Relaxed structures from a DFT study of a regular O atom near the interface of amorphous Al2O3 on amorphous InGa3Zn2O8

They can include metastable forms and reference structures, such as a clean host or a free molecule. Learned potentials proposed many of the starting structures, and made any amorphous part.

A reaction's end (Al52Ga30HIn10O158Zn20, charge +1), relaxed in r2SCAN:
271
Lattice="11 0 0 0 11 0 0 0 25.3497" pbc="T T T"
Ga 8.415 4.067 0.207
H 9.479 6.807 0.163
O 7.803 9.4 0.239
O 0.21 9.832 0.235
In 2.536 3.885 0.439
Zn 7.403 0.305 0.668
Zn 3.582 0.661 0.672
O 5.586 7.214 0.71
Ga 5.521 5.233 0.966
O 9.073 5.682 1.032
Ga 3.519 7.387 0.962
Ga 9.511 9.131 0.978
O 3.668 5.494 1.139
O 1.543 7.767 1.115
O 5.747 3.2 1.198
In 0.226 6.177 1.512
O 9.006 3.016 1.588
O 0.299 0.91 1.726
O 2.958 2.255 1.682
Zn 10.935 2.813 1.664
O 3.259 10.066 1.69
Zn 1.383 9.833 1.894
O 6.209 0.355 2.205
O 8.934 10.578 2.152
O 0.852 4.341 2.386
O 9.907 7.837 2.351
Ga 6.033 2.115 2.615
O 6.016 5.522 2.786
Zn 8.36 6.445 2.776
O 3.94 7.813 2.769
O 7.27 8.015 3.08
Ga 10.238 0.367 3.205
Zn 8.723 3.675 3.334
Ga 5.639 7.298 3.347
Ga 3.837 9.818 3.413
Ga 2.849 2.001 3.478
In 7.264 10.034 3.492
O 0.379 9.854 3.619
O 0.93 6.667 3.725
O 7.305 2.446 3.906
O 4.655 2.553 3.872
Zn 4.803 4.59 3.924
Ga 10.737 8.091 3.991
O 2.878 0.311 4.096
Ga 1.312 4.729 4.13
O 10.008 1.911 4.254
O 8.724 5.276 4.303
Zn 2.788 7.106 4.282
O 5.398 9.711 4.377
O 1.799 2.896 4.652
O 3.113 5.209 4.668
O 8.713 10.697 4.904
O 2.919 8.875 5.016
Zn 1.627 10.363 5.149
Ga 8.305 1.53 5.209
O 5.152 7.197 5.16
Ga 5.479 2.441 5.581
O 5.917 4.247 5.62
O 10.082 7.991 5.66
O 0.535 4.688 5.842
Zn 10.696 2.897 5.91
Ga 4.583 8.825 5.971
O 6.638 1.102 6.054
In 7.807 5.001 6.231
Zn 4.795 5.848 6.423
O 8.747 2.856 6.499
In 2.439 3.827 6.603
Zn 10.765 6.312 6.649
In 9.163 9.593 6.707
O 0.553 10.289 6.686
O 4.058 2.423 6.76
O 4.526 10.429 6.971
O 7.124 9.172 7.191
O 1.385 7.04 7.446
Ga 6.301 10.796 7.371
O 0.949 2.439 7.468
O 9.209 5.702 7.502
O 6.321 6.012 7.64
Zn 1.492 0.557 7.81
O 3.65 5.079 7.76
O 4.223 8.038 7.785
Ga 0.874 8.722 7.759
O 8.907 0.263 8.092
Ga 4.464 1.916 8.476
In 8.061 2.214 8.504
O 10.139 8.805 8.458
O 6.151 1.165 8.671
Zn 2.907 6.697 8.728
Ga 3.866 9.785 8.673
In 6.203 7.825 8.765
O 3.171 0.729 8.904
O 2.027 9.551 8.877
Ga 5.467 4.83 8.955
O 7.142 4 9.067
Ga 0.384 2.736 9.248
Zn 8.786 5.136 9.287
O 9.665 3.225 9.548
O 5.518 9.716 9.592
O 0.274 0.873 9.733
O 4.526 3.295 9.678
O 1.638 3.961 9.816
Ga 9.604 10.949 9.816
Ga 9.527 7.901 9.927
O 4.87 6.304 9.957
O 7.804 7.297 9.963
Zn 1.94 0.051 10.387
O 10.098 6.229 10.373
Zn 6.313 0.24 10.562
O 8.213 1.018 10.565
O 2.131 6.933 10.619
Ga 3.099 3.349 10.831
O 9.807 9.476 10.983
In 0.774 5.399 11.201
O 3.039 9.795 11.297
O 2.462 1.753 11.506
In 9.165 2.608 11.685
Zn 7.85 6.319 11.741
Ga 4.439 6.377 11.762
Ga 2.212 8.303 11.893
O 5.324 1.029 12.04
O 3.534 4.685 12.04
O 0.014 3.539 12.055
O 8.201 4.466 12.125
O 6.085 6.916 12.399
Zn 3.694 0.157 12.527
O 10.293 1.054 12.799
Ga 1.07 1.547 12.77
Ga 9.864 9.118 12.844
O 3.502 7.482 12.977
O 8.511 7.848 12.957
O 0.644 8.345 12.984
O 0.682 5.658 13.299
Ga 6.188 1.871 13.392
O 1.973 0.048 13.471
Ga 6.748 8.251 13.53
O 8.034 2.117 13.611
O 5.989 3.682 13.657
Al 0.163 4.072 13.833
Zn 4.108 4.135 13.766
Al 7.829 4.1 13.817
O 6.571 10.045 13.764
O 1.376 2.79 14.031
Al 0.729 7.084 14.273
O 9.718 10.032 14.432
Ga 9.453 0.948 14.571
O 9.541 4.037 14.575
O 7.506 5.615 14.779
Al 3.763 7.519 14.816
O 4.212 5.715 15.005
O 5.523 1.369 15.104
O 5.781 7.623 15.082
O 3.402 9.323 15.083
Al 2.03 10.484 15.117
O 2.112 6.837 15.281
O 10.356 7.299 15.32
Al 6.489 10.852 15.302
O 3.314 3.442 15.508
Al 5.887 5.795 15.61
Al 8.797 6.503 15.704
Al 1.507 2.518 15.806
Al 2.55 5.148 15.846
O 8.082 0.382 15.901
O 10.568 1.917 15.869
O 0.842 4.306 15.862
Al 9.974 9.009 15.941
O 2.329 0.96 16.032
O 0.71 9.67 16.024
O 8.291 8.223 16.076
Al 4.822 2.707 16.156
Al 9.865 3.588 16.363
O 5.856 4.133 16.468
O 5.773 9.818 16.514
Al 6.62 8.22 16.72
Al 4.104 9.38 16.729
O 8.165 2.893 16.936
O 9.05 5.206 16.921
O 4.105 7.664 17.006
O 6.731 6.378 17.168
Al 7.378 4.44 17.346
Al 8.046 1.235 17.457
O 2.647 5.313 17.595
O 4.384 1.963 17.655
O 2.955 10.215 17.651
O 1.627 2.584 17.761
Al 1.204 9.645 17.755
Al 2.761 1.045 17.902
Al 2.929 6.988 18.127
O 10.26 9.137 18.087
O 10.411 3.495 18.188
O 1.475 7.98 18.23
O 6.614 0.648 18.314
Al 1.275 4.353 18.335
O 6.923 8.548 18.449
O 9.443 0.845 18.474
Al 0.008 1.828 18.526
O 0.975 0.234 18.575
O 0.212 5.752 18.602
Al 9.552 5.074 18.947
Al 7.333 6.847 18.914
Al 10.83 7.46 18.945
O 7.599 4.788 19.075
O 9.077 6.882 19.087
Al 5.213 1.581 19.203
Al 6.452 10.088 19.329
Al 9.533 10.27 19.322
O 4.802 9.377 19.621
O 3.47 0.963 19.667
O 3.543 6.806 19.756
O 6.049 2.923 20.13
O 1.965 4.258 20.069
O 6.044 6.451 20.076
O 8.028 10.103 20.193
O 0.552 1.92 20.253
Al 1.064 0.172 20.464
Al 6.231 4.71 20.505
O 5.786 0.475 20.614
Al 4.98 7.846 20.587
O 2.177 9.762 20.596
O 9.874 4.702 20.678
O 0.257 7.528 20.673
Al 3.862 10.493 20.659
Al 3.026 5.507 20.81
O 10.514 10.343 20.756
Al 1.38 3.058 21.252
O 4.447 4.604 21.385
Al 6.65 1.826 21.477
Al 0.124 5.848 21.524
Al 1.804 8.158 21.51
O 6.308 8.588 21.606
O 3.667 8.217 21.846
Al 7.646 9.612 21.848
O 1.882 6.273 21.913
O 8.329 2.362 21.986
O 7.257 4.885 22.027
Al 8.943 4.213 22.134
O 1.073 0.397 22.277
O 2.748 2.453 22.274
O 0.515 4.023 22.421
O 3.982 10.944 22.478
Al 10.686 10.194 22.57
Al 4.202 3.396 22.66
O 9.852 6.082 22.745
O 9.143 9.112 22.678
O 7.168 0.128 22.828
O 5.696 2.458 22.849
Al 2.543 0.822 23.045
O 0.845 8.8 23.067
Al 6.61 5.775 23.421
O 5.031 6.378 23.431
Al 9.233 7.523 23.427
Al 4.325 7.939 23.419
Al 8.501 1.367 23.472
Al 5.444 10.833 23.503
O 10.006 0.482 23.87
O 9.33 3.817 23.938
O 7.589 7.147 23.977
Al 0.1 3.997 24.099
O 5.463 9.173 24.113
O 4.111 3.494 24.428
O 3.036 8.098 24.611
O 2.119 0.483 24.698
Al 5.765 2.596 24.773
Al 1.283 8.502 24.778
O 5.171 0.86 24.915
O 7.567 1.915 24.877
O 6.718 4.64 24.855
Al 6.624 8.22 25.047
O 0.562 2.581 25.067
O 0.95 5.168 25.098
O 9.983 7.625 25.066
Al 0.396 0.736 25.19

A reaction's end (Al52Ga30HIn10O158Zn20, charge +1), relaxed in HSE06:
271
Lattice="11 0 0 0 11 0 0 0 25.3497" pbc="T T T"
Ga 8.429 4.093 0.194
H 9.465 6.824 0.163
O 7.796 9.395 0.242
O 0.216 9.83 0.224
In 2.563 3.891 0.401
Zn 7.329 0.283 0.622
Zn 3.576 0.678 0.658
O 5.594 7.216 0.675
Ga 5.534 5.243 0.948
Ga 3.536 7.385 0.935
O 9.08 5.694 1.03
Ga 9.509 9.134 0.972
O 3.682 5.496 1.098
O 1.552 7.752 1.081
O 5.752 3.199 1.181
In 0.227 6.185 1.494
Zn 10.953 2.833 1.612
O 9.02 3.04 1.566
O 0.295 0.919 1.696
O 2.945 2.283 1.673
O 3.251 10.101 1.706
Zn 1.379 9.862 1.877
O 6.221 0.366 2.214
O 8.944 10.561 2.163
O 9.919 7.843 2.346
O 0.806 4.369 2.403
Ga 6.049 2.127 2.605
O 3.957 7.829 2.732
O 6.003 5.537 2.766
Zn 8.369 6.458 2.775
O 7.269 8.023 3.078
Ga 10.245 0.387 3.171
Zn 8.737 3.662 3.325
Ga 5.641 7.311 3.334
Ga 3.845 9.85 3.414
Ga 2.859 2.021 3.471
In 7.273 10.035 3.479
O 0.38 9.877 3.611
O 0.935 6.696 3.724
O 7.311 2.448 3.901
O 4.667 2.566 3.858
Zn 4.806 4.603 3.916
Ga 10.742 8.114 3.982
O 2.889 0.339 4.102
Ga 1.315 4.753 4.125
Zn 2.8 7.123 4.231
O 10.004 1.893 4.258
O 8.703 5.27 4.292
O 5.407 9.713 4.364
O 1.816 2.923 4.645
O 3.115 5.23 4.646
O 8.668 10.695 4.93
O 2.935 8.889 4.985
O 5.146 7.202 5.143
Zn 1.633 10.361 5.136
Ga 8.299 1.53 5.207
Ga 5.469 2.457 5.574
O 5.916 4.257 5.614
O 10.087 8.027 5.652
O 0.542 4.703 5.833
Zn 10.684 2.921 5.918
Ga 4.585 8.829 5.951
O 6.629 1.133 6.066
In 7.801 4.998 6.208
Zn 4.797 5.862 6.425
O 8.74 2.858 6.492
In 2.436 3.834 6.588
Zn 10.763 6.333 6.637
In 9.148 9.597 6.71
O 0.598 10.301 6.705
O 4.059 2.44 6.761
O 4.53 10.426 6.961
O 7.126 9.188 7.22
Ga 6.297 10.809 7.356
O 0.947 2.476 7.479
O 9.195 5.702 7.467
O 1.347 7.068 7.49
O 6.315 6.012 7.647
O 3.629 5.087 7.741
Zn 1.482 0.596 7.822
O 4.229 8.041 7.763
Ga 0.871 8.757 7.797
O 8.911 0.278 8.086
Ga 4.462 1.921 8.472
In 8.055 2.213 8.494
O 10.125 8.848 8.476
O 6.145 1.159 8.674
Zn 2.898 6.705 8.716
Ga 3.869 9.783 8.652
In 6.193 7.827 8.767
O 3.171 0.733 8.895
O 2.051 9.534 8.922
Ga 5.466 4.835 8.957
O 7.133 3.991 9.06
Ga 0.377 2.75 9.266
Zn 8.787 5.135 9.252
O 9.65 3.217 9.534
O 5.493 9.703 9.6
O 0.283 0.877 9.721
O 4.506 3.303 9.665
O 1.633 3.968 9.838
Ga 9.616 10.948 9.801
Ga 9.505 7.917 9.928
O 4.867 6.304 9.957
O 7.793 7.293 9.958
O 10.098 6.247 10.343
Zn 1.968 0.071 10.4
Zn 6.303 0.235 10.565
O 8.224 1.008 10.561
O 2.149 6.931 10.648
Ga 3.098 3.358 10.842
O 9.794 9.481 10.993
In 0.764 5.431 11.174
O 3.008 9.806 11.362
O 2.453 1.774 11.544
In 9.139 2.592 11.677
Zn 7.828 6.317 11.753
Ga 4.428 6.38 11.763
Ga 2.213 8.296 11.927
O 10.979 3.555 11.977
O 3.563 4.679 12.048
O 5.337 1.02 12.065
O 8.213 4.461 12.149
O 6.07 6.927 12.402
Zn 3.715 0.135 12.575
O 10.316 1.108 12.837
Ga 1.101 1.556 12.842
Ga 9.858 9.098 12.851
O 3.5 7.468 13.001
O 8.494 7.852 12.956
O 0.635 8.325 12.998
O 0.636 5.648 13.284
Ga 6.197 1.862 13.416
O 1.996 0.08 13.534
Ga 6.737 8.247 13.545
O 8.041 2.113 13.615
O 6.004 3.671 13.676
Al 0.067 4.059 13.697
Al 7.831 4.091 13.836
Zn 4.133 4.153 13.782
O 6.558 10.038 13.789
O 1.303 2.869 14.077
Al 0.717 7.056 14.281
O 9.723 10.031 14.428
Ga 9.457 0.951 14.587
O 9.555 4.037 14.596
O 7.514 5.606 14.794
Al 3.755 7.5 14.846
O 4.224 5.71 15.034
O 5.526 1.363 15.119
O 5.792 7.614 15.098
O 3.394 9.309 15.096
Al 2.035 10.483 15.168
O 2.103 6.786 15.275
O 10.344 7.289 15.322
Al 6.49 10.846 15.324
O 3.317 3.436 15.506
Al 5.898 5.789 15.629
Al 8.787 6.498 15.737
O 8.085 0.379 15.906
O 10.563 1.913 15.886
Al 1.47 2.522 15.851
Al 2.574 5.126 15.889
Al 9.976 9.001 15.931
O 2.316 0.975 16.049
O 0.7 9.663 16.04
O 0.876 4.285 16.118
O 8.297 8.223 16.089
Al 4.819 2.702 16.172
Al 9.882 3.581 16.393
O 5.862 4.125 16.481
O 5.771 9.806 16.526
Al 6.625 8.214 16.73
Al 4.103 9.37 16.74
O 8.168 2.882 16.94
O 9.051 5.191 16.933
O 4.093 7.655 16.997
O 6.749 6.373 17.171
Al 7.387 4.422 17.354
Al 8.054 1.226 17.467
O 2.701 5.314 17.628
O 2.935 10.21 17.631
O 4.384 1.952 17.665
O 1.621 2.538 17.813
Al 1.188 9.63 17.773
Al 2.758 1.036 17.919
Al 2.936 6.987 18.141
O 10.266 9.119 18.102
O 10.388 3.473 18.222
Al 1.248 4.353 18.232
O 1.479 7.968 18.239
O 6.619 0.634 18.316
O 9.448 0.831 18.48
O 6.916 8.53 18.459
O 0.963 0.207 18.603
Al 0.011 1.818 18.562
O 0.201 5.747 18.587
Al 7.336 6.832 18.922
Al 9.556 5.063 18.959
Al 10.829 7.445 18.951
O 7.595 4.779 19.08
O 9.076 6.868 19.096
Al 5.218 1.556 19.206
Al 6.455 10.074 19.341
Al 9.546 10.261 19.324
O 4.797 9.371 19.606
O 3.484 0.933 19.667
O 3.554 6.813 19.765
O 1.944 4.266 20.038
O 6.051 2.908 20.129
O 6.047 6.439 20.082
O 8.039 10.091 20.184
O 0.547 1.897 20.283
Al 1.056 0.152 20.479
Al 6.227 4.697 20.502
O 5.806 0.461 20.614
Al 4.984 7.84 20.578
O 2.167 9.745 20.595
O 9.872 4.699 20.688
O 0.262 7.508 20.674
Al 3.85 10.46 20.659
Al 3.021 5.49 20.781
O 10.508 10.328 20.768
Al 1.386 3.07 21.224
O 4.441 4.586 21.369
Al 6.661 1.816 21.467
Al 0.14 5.83 21.523
Al 1.807 8.14 21.504
O 6.31 8.6 21.578
O 3.674 8.241 21.835
Al 7.653 9.61 21.837
O 1.901 6.27 21.901
O 8.331 2.361 21.983
O 7.253 4.875 22.025
Al 8.938 4.21 22.131
O 1.073 0.364 22.288
O 2.742 2.444 22.257
O 0.538 4.033 22.409
O 3.982 10.948 22.468
Al 4.206 3.371 22.633
Al 10.684 10.175 22.573
O 9.141 9.103 22.676
O 7.181 0.126 22.816
O 5.693 2.429 22.837
O 9.873 6.075 22.751
Al 2.541 0.818 23.03
O 0.842 8.778 23.068
Al 6.609 5.779 23.407
O 5.04 6.397 23.404
Al 9.247 7.516 23.419
Al 4.34 7.959 23.4
Al 8.504 1.365 23.463
Al 5.452 10.848 23.473
O 10.002 0.473 23.861
O 9.337 3.816 23.928
O 7.594 7.147 23.95
Al 0.106 3.995 24.077
O 5.484 9.187 24.084
O 4.122 3.479 24.401
O 3.061 8.128 24.603
O 2.123 0.483 24.685
Al 5.775 2.589 24.758
O 6.727 4.653 24.848
Al 1.309 8.519 24.768
O 5.187 0.848 24.911
O 7.564 1.908 24.86
O 0.566 2.573 25.032
Al 6.632 8.22 25.016
O 0.957 5.138 25.105
O 9.961 7.632 25.068
Al 0.396 0.736 25.161

A reaction's end (Al52Ga30HIn10O158Zn20, charge +1), relaxed in HSE06:
271
Lattice="11 0 0 0 11 0 0 0 25.3497" pbc="T T T"
Ga 8.288 3.739 0.136
O 7.849 9.341 0.209
O 0.272 9.9 0.258
In 2.537 3.887 0.354
H 8.533 6.202 0.355
Zn 7.385 0.236 0.633
Zn 3.594 0.694 0.659
O 5.625 7.173 0.719
Ga 9.575 9.099 0.927
Ga 5.535 5.223 0.953
O 8.825 5.556 1.019
Ga 3.462 7.342 0.967
O 3.676 5.46 1.095
O 5.794 3.17 1.176
O 1.539 7.761 1.176
In 0.08 6.24 1.314
Zn 10.969 2.879 1.629
O 9.023 2.978 1.604
O 0.313 0.987 1.711
O 2.95 2.322 1.661
O 3.29 10.14 1.731
Zn 1.438 9.761 1.876
O 8.963 10.522 2.139
O 6.252 0.351 2.195
O 9.859 7.761 2.329
O 0.624 4.505 2.396
Ga 6.033 2.1 2.616
O 3.93 7.826 2.732
O 5.987 5.511 2.784
Zn 8.308 6.436 2.914
Ga 10.258 0.394 3.125
O 7.236 8.014 3.094
Ga 5.601 7.295 3.305
Zn 8.744 3.598 3.363
Ga 3.845 9.896 3.448
Ga 2.82 2.04 3.453
In 7.278 10.022 3.481
O 0.362 9.857 3.577
O 0.949 6.748 3.837
O 7.277 2.421 3.928
O 4.646 2.552 3.852
Zn 4.773 4.591 3.926
Ga 10.719 8.106 3.964
O 2.849 0.372 4.115
Ga 1.248 4.832 4.1
O 9.974 1.871 4.256
O 8.698 5.211 4.326
Zn 2.805 7.148 4.281
O 5.411 9.759 4.382
O 1.749 2.973 4.569
O 3.089 5.225 4.655
O 8.637 10.678 4.943
O 2.947 8.932 4.993
O 5.116 7.219 5.128
Zn 1.595 10.357 5.118
Ga 8.283 1.505 5.229
Ga 5.458 2.449 5.569
O 5.896 4.252 5.622
O 10.01 8.018 5.619
O 0.514 4.711 5.832
Zn 10.681 2.922 5.892
Ga 4.598 8.852 5.958
O 6.62 1.144 6.108
In 7.781 4.967 6.249
Zn 4.785 5.878 6.416
O 8.74 2.846 6.497
In 2.422 3.864 6.536
Zn 10.735 6.349 6.609
O 4.027 2.445 6.739
In 9.108 9.573 6.709
O 0.575 10.301 6.697
O 4.521 10.443 6.977
O 7.086 9.177 7.219
Ga 6.288 10.811 7.391
O 0.944 2.481 7.454
O 9.181 5.717 7.473
O 1.325 7.079 7.468
O 6.296 6.021 7.641
O 3.614 5.096 7.73
Zn 1.476 0.603 7.795
O 4.215 8.048 7.765
Ga 0.854 8.766 7.792
O 8.864 0.259 8.088
Ga 4.434 1.928 8.451
In 8.037 2.208 8.496
O 10.108 8.845 8.469
O 6.117 1.172 8.694
Zn 2.872 6.71 8.697
Ga 3.852 9.788 8.656
In 6.173 7.827 8.776
O 3.146 0.741 8.889
Ga 5.444 4.838 8.941
O 2.033 9.536 8.92
O 7.121 3.998 9.023
Ga 0.367 2.754 9.236
Zn 8.784 5.13 9.252
O 9.64 3.218 9.528
O 4.489 3.309 9.649
O 5.481 9.711 9.601
O 0.263 0.883 9.702
O 1.616 3.969 9.833
Ga 9.601 10.947 9.795
Ga 9.492 7.919 9.926
O 4.864 6.304 9.958
O 7.779 7.308 9.964
Zn 1.942 0.073 10.387
O 10.071 6.247 10.36
Zn 6.287 0.245 10.567
O 8.216 1.012 10.563
O 2.121 6.935 10.628
Ga 3.086 3.363 10.831
O 9.796 9.483 10.989
In 0.75 5.43 11.167
O 2.993 9.813 11.35
O 2.448 1.777 11.536
In 9.142 2.589 11.674
Zn 7.844 6.316 11.75
Ga 4.446 6.372 11.763
Ga 2.212 8.292 11.909
O 10.981 3.549 11.981
O 3.566 4.677 12.042
O 5.332 1.026 12.07
O 8.217 4.457 12.148
O 6.084 6.918 12.408
Zn 3.701 0.148 12.555
O 10.316 1.107 12.836
Ga 1.099 1.566 12.836
Ga 9.867 9.1 12.847
O 3.505 7.466 12.983
O 8.507 7.85 12.956
O 0.642 8.325 12.995
O 0.634 5.648 13.28
Ga 6.201 1.865 13.415
O 1.992 0.087 13.529
Ga 6.751 8.247 13.541
O 8.045 2.114 13.617
O 6.009 3.674 13.679
Al 0.071 4.059 13.696
Al 7.837 4.09 13.836
Zn 4.137 4.151 13.776
O 6.576 10.04 13.783
O 1.308 2.871 14.079
Al 0.723 7.055 14.276
O 9.737 10.03 14.427
Ga 9.466 0.95 14.586
O 9.563 4.032 14.6
O 7.524 5.606 14.796
Al 3.762 7.498 14.827
O 4.236 5.711 15.027
O 5.54 1.365 15.12
O 5.801 7.617 15.093
O 3.396 9.305 15.084
Al 2.038 10.483 15.158
O 2.115 6.784 15.264
O 10.355 7.286 15.325
Al 6.504 10.848 15.316
O 3.329 3.436 15.504
Al 5.908 5.795 15.628
Al 8.796 6.499 15.74
O 8.098 0.378 15.905
O 10.573 1.908 15.89
Al 1.486 2.521 15.851
Al 2.589 5.13 15.889
Al 9.988 9 15.929
O 2.33 0.969 16.047
O 0.712 9.661 16.041
O 0.894 4.284 16.126
O 8.308 8.226 16.087
Al 4.833 2.705 16.168
Al 9.89 3.575 16.394
O 5.871 4.131 16.482
O 5.779 9.812 16.517
Al 6.634 8.222 16.728
Al 4.113 9.368 16.719
O 8.176 2.877 16.947
O 9.06 5.187 16.933
O 4.115 7.659 16.999
O 6.762 6.382 17.17
Al 7.396 4.421 17.355
Al 8.07 1.219 17.468
O 2.721 5.319 17.628
O 2.961 10.203 17.636
O 4.401 1.95 17.661
O 1.637 2.533 17.811
Al 1.208 9.624 17.772
Al 2.776 1.03 17.916
Al 2.964 6.991 18.15
O 10.285 9.115 18.11
O 10.399 3.466 18.218
Al 1.262 4.352 18.221
O 1.5 7.964 18.236
O 6.638 0.629 18.323
O 9.459 0.816 18.486
O 6.937 8.547 18.453
O 0.985 0.201 18.601
Al 0.024 1.809 18.554
O 0.213 5.744 18.574
Al 9.568 5.066 18.947
Al 7.352 6.847 18.917
Al 10.85 7.441 18.946
O 7.604 4.785 19.078
O 9.092 6.87 19.086
Al 5.235 1.557 19.202
Al 9.557 10.245 19.337
Al 6.484 10.081 19.358
O 3.514 0.925 19.664
O 4.846 9.365 19.669
O 3.574 6.821 19.778
O 1.957 4.265 20.032
O 6.048 2.93 20.118
O 6.073 6.457 20.088
O 8.057 10.057 20.218
O 0.557 1.887 20.273
Al 1.069 0.144 20.479
Al 6.248 4.717 20.496
O 5.845 0.481 20.623
Al 5.014 7.836 20.64
O 2.192 9.74 20.593
O 9.882 4.705 20.676
O 0.284 7.495 20.669
Al 3.863 10.461 20.667
Al 3.029 5.493 20.777
O 10.523 10.318 20.778
Al 1.396 3.06 21.209
Al 6.664 1.85 21.449
O 4.462 4.615 21.378
Al 0.154 5.824 21.513
Al 1.824 8.139 21.518
O 6.343 8.563 21.666
O 1.91 6.251 21.908
O 3.686 8.214 21.876
Al 7.702 9.56 21.877
O 8.338 2.338 21.967
O 7.284 4.877 22.017
Al 8.964 4.2 22.12
O 2.768 2.442 22.217
O 1.097 0.372 22.281
O 0.527 3.998 22.393
O 4.008 10.94 22.473
Al 4.215 3.376 22.61
Al 10.719 10.162 22.581
O 9.183 9.05 22.72
O 5.708 2.444 22.829
O 9.913 6.037 22.774
O 7.212 0.072 22.871
Al 2.566 0.827 23.02
O 0.888 8.8 23.036
Al 8.521 1.318 23.429
Al 6.672 5.757 23.425
O 5.129 6.433 23.45
Al 9.376 7.481 23.53
Al 4.298 7.929 23.464
Al 5.471 10.801 23.489
O 10.027 0.471 23.859
O 9.32 3.791 23.919
Al 0.08 4.007 24.056
O 7.724 7.045 24.118
O 5.453 9.156 24.154
O 4.097 3.46 24.378
O 2.969 8.02 24.622
O 2.16 0.576 24.683
Al 5.734 2.594 24.734
O 6.675 4.559 24.801
Al 1.139 8.402 24.776
O 5.22 0.843 24.903
O 7.602 1.92 24.853
O 0.56 2.61 25.041
O 10.337 7.691 25.019
Al 6.636 8.175 25.034
O 0.951 5.16 25.057
Al 0.436 0.76 25.187
